Relaxed structures from a DFT study of these cases:
- a top Ti atom (originally bonded to 4 O and 2 F) carrying 1 hfac (the surface has 1 F fewer) on fluorinated anatase TiO2(101), with 10.3 F per nm²
- a top Ti atom (originally bonded to 4 O and 2 F) carrying 2 hfac (the surface has 2 F fewer) on fluorinated anatase TiO2(101), with 10.3 F per nm²
- the reaction Ti* + 4 F* → Ti vacancy + TiF4(g) at a top Ti atom (originally bonded to 4 O and 2 F) on fluorinated anatase TiO2(101), with 10.3 F per nm²
- the reaction Ti* + 4 F* + 2 Hhfac(g) → Ti vacancy + TiF2(hfac)2(g) + 2 HF(g) at a top Ti atom (originally bonded to 4 O and 2 F) on fluorinated anatase TiO2(101), with 10.3 F per nm²
- the reaction Ti(hfac)* + F* + Hhfac(g) → Ti(hfac)2* + HF(g) at a top Ti atom (originally bonded to 4 O and 2 F) on fluorinated anatase TiO2(101), with 10.3 F per nm²
- the reaction Ti(hfac)2* + 2 F* → Ti vacancy + TiF2(hfac)2(g) at a top Ti atom (originally bonded to 4 O and 2 F) on fluorinated anatase TiO2(101), with 10.3 F per nm²

They can include metastable forms and reference structures, such as a clean host or a free molecule. Learned potentials proposed many of the starting structures, and made any amorphous part.

A slab (C10F34H2O88Ti48), relaxed in r2SCAN+rVV10 with the first 42 atoms held:
182
Lattice="11.3252 0 0 0 10.2475 0 0 0 35" pbc="T T F"
F 3.767 3.546 6.002
F 7.538 3.544 6.002
F 11.314 3.545 6
F 1.879 8.669 6.002
F 5.65 8.667 6.001
F 9.429 8.669 6.001
F 3.764 1.224 7.089
F 7.542 1.224 7.09
F 11.317 1.224 7.089
F 1.877 6.347 7.089
F 5.652 6.347 7.089
F 9.429 6.348 7.089
Ti 3.766 3.128 7.697
Ti 7.542 3.128 7.697
Ti 11.317 3.127 7.695
Ti 1.878 8.25 7.697
Ti 5.652 8.25 7.696
Ti 9.428 8.251 7.696
O 1.878 3.411 7.979
O 5.653 3.412 7.981
O 9.428 3.411 7.98
O 3.765 8.535 7.982
O 7.541 8.535 7.98
O 11.316 8.536 7.98
O 3.765 4.921 8.495
O 7.541 4.921 8.493
O 11.316 4.92 8.493
O 1.878 10.044 8.495
O 5.653 10.044 8.493
O 9.428 10.045 8.494
Ti 3.766 0.142 8.724
Ti 7.541 0.141 8.724
Ti 11.317 0.142 8.724
Ti 1.879 5.265 8.725
Ti 5.654 5.265 8.725
Ti 9.43 5.266 8.725
O 3.767 1.957 9.402
O 7.542 1.957 9.403
O 11.316 1.958 9.403
O 1.879 7.081 9.402
O 5.655 7.081 9.403
O 9.43 7.081 9.403
O 1.877 4.922 10.569
O 5.653 4.922 10.569
O 9.427 4.925 10.569
O 11.316 10.05 10.568
O 3.767 10.051 10.565
O 7.544 10.052 10.563
Ti 3.766 1.694 11.267
Ti 7.545 1.687 11.263
Ti 11.309 1.677 11.264
Ti 1.873 6.797 11.267
Ti 5.662 6.797 11.269
Ti 9.43 6.787 11.267
O 1.877 2.03 11.463
O 5.651 2.034 11.46
O 9.429 2.029 11.465
O 3.767 7.145 11.462
O 7.544 7.146 11.467
O 11.317 7.146 11.465
O 3.764 3.505 12.039
O 7.54 3.507 12.041
O 11.316 3.503 12.037
O 1.879 8.625 12.019
O 5.654 8.627 12.017
O 9.432 8.627 12.028
Ti 1.87 3.856 12.22
Ti 5.656 3.863 12.223
Ti 3.768 8.977 12.179
Ti 7.547 8.983 12.215
Ti 11.313 8.977 12.223
Ti 9.43 3.86 12.251
O 3.76 0.588 12.902
O 7.533 0.604 12.892
O 11.318 0.585 12.909
O 1.874 5.708 12.911
O 5.659 5.708 12.909
O 9.441 5.708 12.915
O 1.87 3.548 14.103
O 5.645 3.553 14.107
O 9.431 3.554 14.11
O 0.003 8.675 14.098
O 3.766 8.669 14.069
O 7.542 8.706 14.077
Ti 3.761 0.313 14.763
Ti 7.551 0.315 14.761
Ti 11.299 0.285 14.775
Ti 1.87 5.394 14.784
Ti 5.676 5.399 14.793
Ti 9.427 5.376 14.801
O 1.871 0.642 14.979
O 5.646 0.651 14.976
O 9.431 0.654 14.957
O 11.318 5.742 14.99
O 3.77 5.754 14.952
O 7.549 5.764 14.953
O 3.758 2.112 15.545
O 1.88 7.229 15.534
O 5.651 7.244 15.517
O 9.441 7.239 15.527
O 7.537 2.126 15.559
O 11.317 2.115 15.554
Ti 3.768 7.58 15.628
Ti 1.862 2.46 15.744
Ti 5.656 2.468 15.747
Ti 7.556 7.596 15.726
Ti 11.309 7.57 15.748
Ti 9.432 2.459 15.839
O 1.904 4.347 16.449
O 3.724 9.434 16.391
O 11.281 9.447 16.437
O 7.567 9.515 16.405
O 9.418 4.334 16.469
O 5.691 4.361 16.455
O 7.543 7.358 17.539
O 9.457 2.118 17.631
O 1.861 2.189 17.623
O 5.622 2.187 17.617
O 0.006 7.272 17.623
O 3.773 7.251 17.586
Ti 7.531 9.041 18.187
Ti 3.767 9.204 18.215
Ti 1.879 4.001 18.283
Ti 5.775 3.99 18.292
Ti 11.293 9.125 18.267
O 5.641 9.557 18.346
Ti 9.345 4.106 18.355
O 7.531 4.033 18.534
O 0.068 4.376 18.531
O 3.8 4.465 18.464
O 1.868 9.435 18.5
O 9.384 9.438 18.556
O 3.73 0.713 18.967
O 11.314 0.697 19.017
O 7.523 0.765 19.123
O 9.459 5.791 19.089
Ti 3.692 6.206 19.099
Ti 1.85 0.986 19.299
Ti 5.674 1.008 19.279
Ti 9.392 1.011 19.31
O 1.928 5.876 19.251
O 5.724 5.867 19.325
Ti 11.208 6.145 19.332
F 1.969 2.881 19.909
F 5.487 2.882 19.932
F 9.528 2.927 19.938
F 3.891 8.079 19.883
F 7.019 8.113 19.934
F 11.317 8.064 19.917
Ti 6.338 6.587 20.845
F 5.487 0.446 20.951
F 1.89 0.564 21.008
F 9.52 0.603 21.022
F 11.212 5.809 21.098
O 4.309 5.969 21.317
O 6.684 4.897 21.729
O 8.18 6.962 21.674
F 7.423 2.128 21.835
F 2.116 4.466 21.868
O 5.798 7.985 22.179
C 3.653 6.196 22.399
C 7.606 4.38 22.457
C 8.897 6.362 22.506
F 10.432 8.185 22.497
C 7.315 2.938 22.883
C 2.76 5.042 22.864
C 8.738 5.024 22.889
C 4.848 8.191 22.967
C 3.793 7.303 23.203
C 9.879 7.269 23.266
F 3.975 0.096 23.358
F 6.075 2.849 23.37
F 3.578 4.13 23.424
H 9.446 4.54 23.54
F 6.102 10.068 23.698
F 8.17 2.529 23.826
F 1.885 5.433 23.792
C 4.912 9.498 23.783
F 10.831 6.568 23.885
H 3.122 7.461 24.034
F 9.148 7.893 24.217
F 4.664 9.218 25.078

A slab (C10F34H2O88Ti48), relaxed in r2SCAN+rVV10 with the first 42 atoms held:
182
Lattice="11.3252 0 0 0 10.2475 0 0 0 35" pbc="T T F"
F 3.767 3.546 6.002
F 7.538 3.544 6.002
F 11.314 3.545 6
F 1.879 8.669 6.002
F 5.65 8.667 6.001
F 9.429 8.669 6.001
F 3.764 1.224 7.089
F 7.542 1.224 7.09
F 11.317 1.224 7.089
F 1.877 6.347 7.089
F 5.652 6.347 7.089
F 9.429 6.348 7.089
Ti 3.766 3.128 7.697
Ti 7.542 3.128 7.697
Ti 11.317 3.127 7.695
Ti 1.878 8.25 7.697
Ti 5.652 8.25 7.696
Ti 9.428 8.251 7.696
O 1.878 3.411 7.979
O 5.653 3.412 7.981
O 9.428 3.411 7.98
O 3.765 8.535 7.982
O 7.541 8.535 7.98
O 11.316 8.536 7.98
O 3.765 4.921 8.495
O 7.541 4.921 8.493
O 11.316 4.92 8.493
O 1.878 10.044 8.495
O 5.653 10.044 8.493
O 9.428 10.045 8.494
Ti 3.766 0.142 8.724
Ti 7.541 0.141 8.724
Ti 11.317 0.142 8.724
Ti 1.879 5.265 8.725
Ti 5.654 5.265 8.725
Ti 9.43 5.266 8.725
O 3.767 1.957 9.402
O 7.542 1.957 9.403
O 11.316 1.958 9.403
O 1.879 7.081 9.402
O 5.655 7.081 9.403
O 9.43 7.081 9.403
O 1.877 4.923 10.569
O 5.656 4.922 10.567
O 9.428 4.922 10.568
O 3.765 10.051 10.566
O 7.541 10.052 10.562
O 11.317 10.05 10.569
Ti 3.768 1.694 11.268
Ti 7.544 1.682 11.268
Ti 11.314 1.674 11.264
Ti 1.874 6.795 11.266
Ti 5.661 6.794 11.267
Ti 9.428 6.794 11.266
O 1.877 2.024 11.465
O 5.653 2.03 11.46
O 9.431 2.029 11.462
O 3.765 7.148 11.463
O 7.542 7.144 11.467
O 11.317 7.145 11.467
O 3.764 3.505 12.029
O 7.543 3.504 12.046
O 11.318 3.503 12.033
O 1.879 8.627 12.019
O 5.652 8.626 12.022
O 9.432 8.626 12.022
Ti 1.872 3.852 12.226
Ti 5.657 3.856 12.23
Ti 9.433 3.856 12.235
Ti 3.766 8.983 12.177
Ti 7.544 8.988 12.212
Ti 11.315 8.976 12.224
O 3.768 0.593 12.907
O 7.544 0.6 12.896
O 11.314 0.586 12.914
O 1.873 5.706 12.913
O 5.648 5.703 12.904
O 9.441 5.706 12.909
O 1.879 3.539 14.099
O 5.637 3.547 14.104
O 9.448 3.551 14.111
O 0.001 8.673 14.097
O 3.751 8.68 14.072
O 7.546 8.702 14.067
Ti 3.77 0.317 14.773
Ti 7.547 0.286 14.778
Ti 11.311 0.274 14.781
Ti 1.868 5.388 14.783
Ti 5.672 5.386 14.783
Ti 9.421 5.391 14.784
O 7.543 5.755 14.928
O 1.877 0.639 14.98
O 5.653 0.641 14.975
O 9.435 0.639 14.983
O 3.767 5.739 14.967
O 11.314 5.733 14.993
O 7.544 2.122 15.522
O 1.88 7.223 15.539
O 5.646 7.242 15.475
O 9.438 7.239 15.502
O 3.769 2.108 15.568
O 11.312 2.108 15.574
Ti 3.773 7.584 15.612
Ti 7.544 7.586 15.713
Ti 1.866 2.453 15.764
Ti 5.671 2.454 15.777
Ti 9.425 2.457 15.789
Ti 11.307 7.559 15.752
O 1.865 4.334 16.437
O 3.765 9.437 16.416
O 11.322 9.436 16.437
O 7.543 9.487 16.418
O 5.728 4.344 16.458
O 9.358 4.35 16.469
O 3.822 7.244 17.546
O 7.532 7.304 17.502
O 1.872 2.18 17.622
O 5.708 2.164 17.622
O 9.385 2.177 17.631
O 11.286 7.264 17.62
Ti 7.549 8.99 18.23
Ti 3.78 9.184 18.245
Ti 1.854 4.049 18.282
Ti 5.725 4.027 18.303
Ti 9.36 4.056 18.312
Ti 11.304 9.115 18.266
O 3.779 4.386 18.407
O 11.296 4.403 18.478
O 1.885 9.436 18.513
O 5.672 9.444 18.503
O 9.416 9.444 18.508
O 7.527 4.318 18.711
O 3.77 0.702 18.963
O 11.324 0.704 18.997
Ti 3.785 6.186 19.02
O 7.545 0.72 19.114
O 1.913 5.845 19.084
O 5.657 5.787 19.205
O 9.381 5.805 19.209
Ti 1.864 1.006 19.276
Ti 5.706 0.988 19.315
Ti 9.409 0.994 19.32
Ti 11.226 6.133 19.352
F 1.896 2.938 19.898
F 5.517 2.883 19.916
F 9.545 2.895 19.92
F 7.508 7.901 19.867
F 3.786 7.97 19.882
F 11.319 8.03 19.923
Ti 7.451 5.934 20.165
F 5.568 0.549 21.013
F 1.912 0.631 20.988
F 9.522 0.571 21.012
F 0.112 5.666 21.043
F 3.777 5.562 21.139
O 7.616 4.377 21.267
O 8.901 6.633 21.501
O 6.269 6.468 21.595
C 5.328 7.059 22.247
C 4.023 6.263 22.34
F 7.659 1.921 22.517
C 7.827 4.268 22.531
F 2.948 6.994 22.558
C 9.114 6.275 22.668
O 7.676 8.787 22.729
F 10.633 8.099 22.791
F 5.873 3.073 22.95
C 5.387 8.184 23.006
C 7.199 3.013 23.127
C 8.523 5.158 23.301
F 4.103 5.311 23.257
C 6.612 8.899 23.293
C 10.14 7.09 23.48
H 4.487 8.492 23.52
F 11.148 6.287 23.863
F 5.622 0.576 24.301
H 8.708 4.955 24.344
F 7.448 2.919 24.434
C 6.504 9.832 24.527
F 9.552 7.553 24.595
F 7.675 0.116 24.843
F 6.057 9.136 25.594

A slab (C10F34H2O88Ti48), relaxed in r2SCAN+rVV10 with the first 42 atoms held:
182
Lattice="11.3252 0 0 0 10.2475 0 0 0 35" pbc="T T F"
F 3.767 3.546 6.002
F 7.538 3.544 6.002
F 11.314 3.545 6
F 1.879 8.669 6.002
F 5.65 8.667 6.001
F 9.429 8.669 6.001
F 3.764 1.224 7.089
F 7.542 1.224 7.09
F 11.317 1.224 7.089
F 1.877 6.347 7.089
F 5.652 6.347 7.089
F 9.429 6.348 7.089
Ti 3.766 3.128 7.697
Ti 7.542 3.128 7.697
Ti 11.317 3.127 7.695
Ti 1.878 8.25 7.697
Ti 5.652 8.25 7.696
Ti 9.428 8.251 7.696
O 1.878 3.411 7.979
O 5.653 3.412 7.981
O 9.428 3.411 7.98
O 3.765 8.535 7.982
O 7.541 8.535 7.98
O 11.316 8.536 7.98
O 3.765 4.921 8.495
O 7.541 4.921 8.493
O 11.316 4.92 8.493
O 1.878 10.044 8.495
O 5.653 10.044 8.493
O 9.428 10.045 8.494
Ti 3.766 0.142 8.724
Ti 7.541 0.141 8.724
Ti 11.317 0.142 8.724
Ti 1.879 5.265 8.725
Ti 5.654 5.265 8.725
Ti 9.43 5.266 8.725
O 3.767 1.957 9.402
O 7.542 1.957 9.403
O 11.316 1.958 9.403
O 1.879 7.081 9.402
O 5.655 7.081 9.403
O 9.43 7.081 9.403
O 1.877 4.925 10.568
O 5.658 4.926 10.562
O 9.43 4.923 10.568
O 3.765 10.046 10.566
O 7.538 10.048 10.565
O 11.315 10.049 10.57
Ti 3.765 1.674 11.266
Ti 7.55 1.678 11.27
Ti 11.313 1.673 11.264
Ti 1.875 6.797 11.266
Ti 5.656 6.82 11.275
Ti 9.426 6.792 11.27
O 1.878 2.022 11.466
O 5.655 2.025 11.461
O 9.434 2.027 11.46
O 11.314 7.146 11.467
O 3.762 7.15 11.461
O 7.542 7.151 11.466
O 3.767 3.504 12.02
O 7.545 3.506 12.029
O 11.317 3.503 12.031
O 1.875 8.627 12.026
O 5.651 8.63 12.034
O 9.43 8.625 12.031
Ti 1.877 3.851 12.221
Ti 5.655 3.869 12.169
Ti 9.434 3.862 12.233
Ti 3.756 8.979 12.216
Ti 7.549 8.993 12.218
Ti 11.313 8.975 12.226
O 3.756 0.58 12.904
O 7.57 0.597 12.901
O 11.312 0.583 12.916
O 1.874 5.708 12.912
O 5.641 5.714 12.898
O 9.43 5.7 12.912
O 1.877 3.544 14.091
O 9.444 3.544 14.111
O 5.656 3.559 14.058
O 3.744 8.667 14.097
O 7.544 8.697 14.084
O 11.322 8.667 14.101
Ti 3.767 0.273 14.779
Ti 7.563 0.277 14.791
Ti 11.316 0.272 14.781
Ti 1.869 5.393 14.779
Ti 5.653 5.432 14.785
Ti 9.42 5.38 14.803
O 5.661 0.645 14.914
O 1.88 0.618 14.983
O 9.44 0.633 15.003
O 11.313 5.747 14.98
O 3.753 5.761 14.974
O 7.536 5.75 14.955
O 3.767 2.113 15.497
O 7.553 2.126 15.526
O 5.645 7.237 15.519
O 9.431 7.239 15.498
O 11.324 2.105 15.56
Ti 5.665 2.483 15.596
O 1.865 7.222 15.582
Ti 1.886 2.443 15.747
Ti 3.752 7.578 15.739
Ti 7.548 7.587 15.728
Ti 9.444 2.47 15.786
Ti 11.299 7.564 15.754
O 1.858 4.312 16.424
O 5.636 4.317 16.406
O 0.006 9.436 16.44
O 3.794 9.465 16.442
O 7.531 9.488 16.441
O 9.421 4.345 16.469
O 5.636 2.045 17.484
O 7.584 7.302 17.532
O 1.921 2.15 17.616
O 9.443 2.167 17.647
O 3.783 7.292 17.608
O 11.211 7.271 17.638
Ti 7.556 8.951 18.248
Ti 1.868 4.014 18.262
Ti 9.303 3.998 18.341
Ti 5.716 4.157 18.284
Ti 3.778 9.108 18.279
Ti 11.305 9.15 18.275
O 7.535 4.023 18.437
O 3.722 4.304 18.519
O 11.285 4.434 18.502
O 5.69 9.425 18.501
O 1.895 9.473 18.494
O 9.411 9.486 18.487
Ti 5.683 1.094 18.946
O 5.613 5.805 18.993
O 1.893 5.886 18.952
O 0.002 0.699 19.051
O 3.817 0.669 19.133
O 7.511 0.73 19.175
Ti 1.879 1.007 19.305
Ti 9.383 0.997 19.324
Ti 0.087 6.133 19.293
Ti 3.824 6.11 19.286
O 9.371 5.755 19.563
F 5.551 2.816 19.845
F 1.786 2.921 19.902
F 3.774 8.026 19.918
F 0.006 8.074 19.913
F 9.518 2.886 19.956
F 7.749 7.913 19.977
F 1.92 0.637 21.022
F 9.468 0.558 21.023
F 3.767 5.719 21.021
F 0.32 5.801 21.035
Ti 8.375 6.347 20.972
O 7.241 4.745 21.176
F 7.323 2.146 21.702
O 9.424 7.718 21.932
O 6.827 7.13 22.147
C 6.585 4.361 22.201
O 9.306 5.189 22.337
F 5.307 2.365 22.48
C 6.555 2.854 22.517
F 0.071 9.691 22.536
F 4.508 8.391 22.789
F 11.142 3.268 22.87
C 5.99 6.561 22.884
C 10.157 7.736 22.968
C 5.906 5.181 23.076
C 10.177 5.385 23.225
C 10.586 9.137 23.427
C 5.04 7.511 23.629
F 9.511 9.908 23.598
C 10.598 6.628 23.669
F 7.012 2.684 23.77
C 10.737 4.091 23.83
H 5.254 4.759 23.825
F 4.054 6.847 24.242
F 9.774 3.481 24.538
H 11.289 6.728 24.489
F 5.734 8.181 24.565
F 11.236 9.073 24.601
F 0.439 4.338 24.651

A slab (C10F34H2O88Ti48), relaxed in r2SCAN+rVV10 with the first 42 atoms held:
182
Lattice="11.3252 0 0 0 10.2475 0 0 0 35" pbc="T T F"
F 3.767 3.546 6.002
F 7.538 3.544 6.002
F 11.314 3.545 6
F 1.879 8.669 6.002
F 5.65 8.667 6.001
F 9.429 8.669 6.001
F 3.764 1.224 7.089
F 7.542 1.224 7.09
F 11.317 1.224 7.089
F 1.877 6.347 7.089
F 5.652 6.347 7.089
F 9.429 6.348 7.089
Ti 3.766 3.128 7.697
Ti 7.542 3.128 7.697
Ti 11.317 3.127 7.695
Ti 1.878 8.25 7.697
Ti 5.652 8.25 7.696
Ti 9.428 8.251 7.696
O 1.878 3.411 7.979
O 5.653 3.412 7.981
O 9.428 3.411 7.98
O 3.765 8.535 7.982
O 7.541 8.535 7.98
O 11.316 8.536 7.98
O 3.765 4.921 8.495
O 7.541 4.921 8.493
O 11.316 4.92 8.493
O 1.878 10.044 8.495
O 5.653 10.044 8.493
O 9.428 10.045 8.494
Ti 3.766 0.142 8.724
Ti 7.541 0.141 8.724
Ti 11.317 0.142 8.724
Ti 1.879 5.265 8.725
Ti 5.654 5.265 8.725
Ti 9.43 5.266 8.725
O 3.767 1.957 9.402
O 7.542 1.957 9.403
O 11.316 1.958 9.403
O 1.879 7.081 9.402
O 5.655 7.081 9.403
O 9.43 7.081 9.403
O 1.879 4.923 10.57
O 5.654 4.922 10.568
O 9.427 4.921 10.565
O 3.765 10.051 10.57
O 7.54 10.053 10.561
O 11.318 10.051 10.567
Ti 3.769 1.671 11.264
Ti 7.537 1.683 11.268
Ti 11.318 1.696 11.269
Ti 1.885 6.791 11.267
Ti 5.653 6.793 11.267
Ti 9.423 6.797 11.267
O 1.881 2.024 11.466
O 5.65 2.028 11.463
O 9.43 2.03 11.46
O 3.765 7.144 11.466
O 7.54 7.144 11.466
O 11.319 7.148 11.463
O 3.765 3.502 12.036
O 7.539 3.505 12.045
O 11.32 3.505 12.031
O 1.879 8.627 12.019
O 5.65 8.626 12.021
O 9.432 8.627 12.019
Ti 1.886 3.854 12.233
Ti 5.648 3.859 12.235
Ti 9.426 3.856 12.221
Ti 3.767 8.974 12.231
Ti 7.538 8.986 12.208
Ti 11.319 8.984 12.173
O 3.766 0.583 12.918
O 7.538 0.601 12.894
O 11.319 0.592 12.91
O 1.888 5.704 12.916
O 5.638 5.706 12.908
O 9.437 5.704 12.9
O 1.879 3.54 14.108
O 9.446 3.548 14.099
O 5.635 3.553 14.111
O 0.01 8.678 14.07
O 3.755 8.669 14.101
O 7.535 8.701 14.06
Ti 3.77 0.269 14.782
Ti 7.532 0.288 14.775
Ti 11.32 0.317 14.775
Ti 1.892 5.381 14.791
Ti 5.659 5.391 14.789
Ti 9.411 5.391 14.776
O 7.539 5.755 14.918
O 1.882 0.635 14.993
O 5.646 0.639 14.985
O 9.432 0.642 14.974
O 3.768 5.732 14.996
O 11.319 5.738 14.964
O 7.535 2.122 15.522
O 1.879 7.221 15.544
O 5.642 7.238 15.506
O 9.439 7.243 15.469
O 3.768 2.108 15.568
O 11.319 2.108 15.565
Ti 11.313 7.583 15.602
Ti 7.538 7.582 15.704
Ti 1.894 2.457 15.781
Ti 5.653 2.462 15.785
Ti 9.414 2.455 15.756
Ti 3.773 7.553 15.77
O 9.355 4.353 16.448
O 3.761 9.429 16.445
O 11.324 9.426 16.419
O 7.54 9.478 16.403
O 1.9 4.336 16.455
O 5.713 4.356 16.473
O 11.27 7.224 17.545
O 7.554 7.293 17.491
O 1.895 2.182 17.638
O 5.67 2.182 17.623
O 9.392 2.171 17.601
O 3.79 7.252 17.641
Ti 7.533 8.982 18.214
Ti 9.357 4.037 18.286
Ti 1.893 4.057 18.31
Ti 5.727 4.069 18.325
Ti 3.781 9.088 18.271
Ti 11.315 9.178 18.25
O 11.3 4.399 18.396
O 3.78 4.424 18.513
O 1.883 9.432 18.521
O 5.661 9.437 18.494
O 9.419 9.414 18.495
O 7.555 4.315 18.673
O 3.767 0.694 19.039
O 7.538 0.715 19.009
O 11.313 0.687 18.964
Ti 11.284 6.207 19.025
O 1.816 5.823 19.191
Ti 1.905 1.001 19.291
Ti 5.678 0.995 19.277
Ti 9.371 0.973 19.257
O 5.713 5.778 19.318
O 9.437 5.782 19.254
Ti 3.86 6.115 19.446
F 1.838 2.93 19.911
F 5.594 2.888 19.897
F 9.553 2.856 19.876
F 7.531 7.922 19.856
F 3.791 8.025 19.948
F 11.322 7.965 19.886
Ti 7.638 5.928 20.223
F 1.823 0.623 20.998
F 5.707 0.592 20.993
F 9.402 0.584 20.975
F 3.647 5.681 21.12
O 7.924 4.48 21.303
F 10.627 4.537 21.521
O 9.052 6.812 21.482
O 6.396 6.565 21.655
C 8.458 3.769 22.257
O 5.542 3.444 22.523
C 9.952 3.99 22.547
C 8.929 7.404 22.581
C 6.549 7.198 22.74
F 11.303 7.301 22.67
F 4.397 8.148 22.737
F 10.559 2.854 22.874
C 6.352 2.709 23.034
C 7.799 2.881 23.034
F 10.365 9.225 23.005
C 10.247 7.907 23.205
C 7.744 7.651 23.269
C 5.233 7.436 23.496
F 6.632 0.404 23.643
F 4.607 1.188 23.627
F 10.074 4.839 23.589
H 8.388 2.276 23.71
F 4.66 6.269 23.789
C 5.868 1.494 23.87
H 7.758 8.176 24.21
F 10.254 7.686 24.527
F 5.436 8.103 24.638
F 5.993 1.794 25.181

A slab (C10F34H2O88Ti48), relaxed in r2SCAN+rVV10 with the first 42 atoms held:
182
Lattice="11.3252 0 0 0 10.2475 0 0 0 35" pbc="T T F"
F 3.767 3.546 6.002
F 7.538 3.544 6.002
F 11.314 3.545 6
F 1.879 8.669 6.002
F 5.65 8.667 6.001
F 9.429 8.669 6.001
F 3.764 1.224 7.089
F 7.542 1.224 7.09
F 11.317 1.224 7.089
F 1.877 6.347 7.089
F 5.652 6.347 7.089
F 9.429 6.348 7.089
Ti 3.766 3.128 7.697
Ti 7.542 3.128 7.697
Ti 11.317 3.127 7.695
Ti 1.878 8.25 7.697
Ti 5.652 8.25 7.696
Ti 9.428 8.251 7.696
O 1.878 3.411 7.979
O 5.653 3.412 7.981
O 9.428 3.411 7.98
O 3.765 8.535 7.982
O 7.541 8.535 7.98
O 11.316 8.536 7.98
O 3.765 4.921 8.495
O 7.541 4.921 8.493
O 11.316 4.92 8.493
O 1.878 10.044 8.495
O 5.653 10.044 8.493
O 9.428 10.045 8.494
Ti 3.766 0.142 8.724
Ti 7.541 0.141 8.724
Ti 11.317 0.142 8.724
Ti 1.879 5.265 8.725
Ti 5.654 5.265 8.725
Ti 9.43 5.266 8.725
O 3.767 1.957 9.402
O 7.542 1.957 9.403
O 11.316 1.958 9.403
O 1.879 7.081 9.402
O 5.655 7.081 9.403
O 9.43 7.081 9.403
O 1.879 4.922 10.568
O 5.653 4.922 10.572
O 9.423 4.923 10.564
O 7.543 10.047 10.561
O 11.318 10.049 10.565
O 3.767 10.052 10.57
Ti 3.774 1.673 11.263
Ti 7.53 1.664 11.28
Ti 11.315 1.698 11.269
Ti 1.887 6.802 11.267
Ti 5.666 6.794 11.27
Ti 9.413 6.805 11.268
O 1.881 2.028 11.461
O 5.648 2.03 11.462
O 9.426 2.027 11.46
O 3.769 7.147 11.466
O 7.542 7.143 11.466
O 11.319 7.151 11.462
O 3.767 3.503 12.042
O 7.534 3.504 12.04
O 11.317 3.505 12.026
O 1.881 8.627 12.023
O 5.656 8.627 12.024
O 9.431 8.63 12.027
Ti 1.886 3.853 12.212
Ti 5.651 3.866 12.239
Ti 9.416 3.853 12.203
Ti 3.776 8.973 12.224
Ti 7.537 9.011 12.235
Ti 11.317 8.983 12.165
O 3.768 0.587 12.916
O 7.519 0.59 12.904
O 11.321 0.593 12.901
O 1.894 5.706 12.907
O 5.651 5.703 12.915
O 9.436 5.706 12.9
O 1.875 3.541 14.095
O 9.421 3.539 14.081
O 5.647 3.55 14.127
O 0.006 8.683 14.07
O 3.776 8.673 14.095
O 7.537 8.686 14.082
Ti 3.775 0.272 14.775
Ti 11.311 0.319 14.765
Ti 1.901 5.396 14.773
Ti 5.68 5.393 14.807
Ti 9.405 5.402 14.768
Ti 7.516 0.241 14.856
O 9.421 0.648 14.94
O 7.55 5.752 14.947
O 11.324 5.759 14.94
O 1.878 0.634 14.979
O 5.637 0.643 15.015
O 3.775 5.736 14.987
O 11.315 2.11 15.537
O 1.89 7.23 15.517
O 5.653 7.241 15.509
O 9.441 7.231 15.529
O 3.762 2.115 15.563
O 7.525 2.113 15.576
Ti 11.321 7.585 15.589
Ti 9.404 2.447 15.7
Ti 1.888 2.454 15.732
Ti 5.643 2.487 15.798
Ti 3.786 7.552 15.755
Ti 7.545 7.612 15.767
O 1.897 4.333 16.434
O 9.427 4.32 16.406
O 3.724 9.431 16.432
O 7.558 9.469 16.431
O 11.274 9.456 16.421
O 5.693 4.37 16.49
O 0.055 7.264 17.523
O 9.432 2.146 17.596
O 1.875 2.173 17.62
O 3.817 7.255 17.627
O 7.484 7.292 17.551
O 5.613 2.218 17.665
Ti 9.359 3.947 18.219
Ti 11.283 9.188 18.24
Ti 1.912 3.994 18.261
Ti 3.759 9.11 18.251
Ti 5.793 4.069 18.365
O 0.01 4.371 18.444
Ti 7.503 8.888 18.407
O 7.58 4.132 18.506
O 3.782 4.432 18.511
O 1.851 9.434 18.524
O 5.631 9.478 18.472
O 9.394 9.404 18.56
F 9.49 5.885 18.808
O 3.735 0.702 19.032
O 11.292 0.691 18.984
Ti 0.072 6.207 18.972
O 7.521 0.744 19.058
O 1.844 5.87 19.076
Ti 1.879 0.993 19.297
Ti 5.658 1.009 19.269
Ti 9.348 0.976 19.286
Ti 3.806 6.114 19.404
O 5.667 5.804 19.523
F 1.879 2.918 19.911
F 9.544 2.906 19.902
F 11.252 7.906 19.892
F 3.733 8.045 19.904
F 5.635 2.912 19.964
O 7.347 8.024 20.054
F 1.815 0.618 21.011
F 5.612 0.574 20.993
F 9.406 0.621 21.017
Ti 6.804 6.613 20.977
F 11.042 5.285 21.088
O 8.44 5.522 21.059
F 3.441 5.692 21.074
C 8.858 4.687 21.92
O 5.342 7.519 21.921
C 10.377 4.689 22.148
O 6.089 4.975 22.102
F 10.894 3.489 22.309
F 2.948 8.515 22.393
O 7.845 7.325 22.612
C 8.081 3.862 22.703
C 6.687 4.043 22.676
F 4.677 2.803 22.806
C 5.301 8.458 22.766
F 10.66 5.436 23.212
C 3.902 8.918 23.212
F 3.858 0 23.326
H 8.532 3.09 23.308
C 7.622 8.37 23.281
F 9.928 8.856 23.334
C 6.401 9.017 23.399
C 5.783 3.089 23.473
F 6.421 1.945 23.773
C 8.831 8.863 24.086
H 6.281 9.865 24.051
F 3.663 8.391 24.431
F 5.444 3.682 24.631
F 8.641 10.104 24.553
F 9.033 8.05 25.136
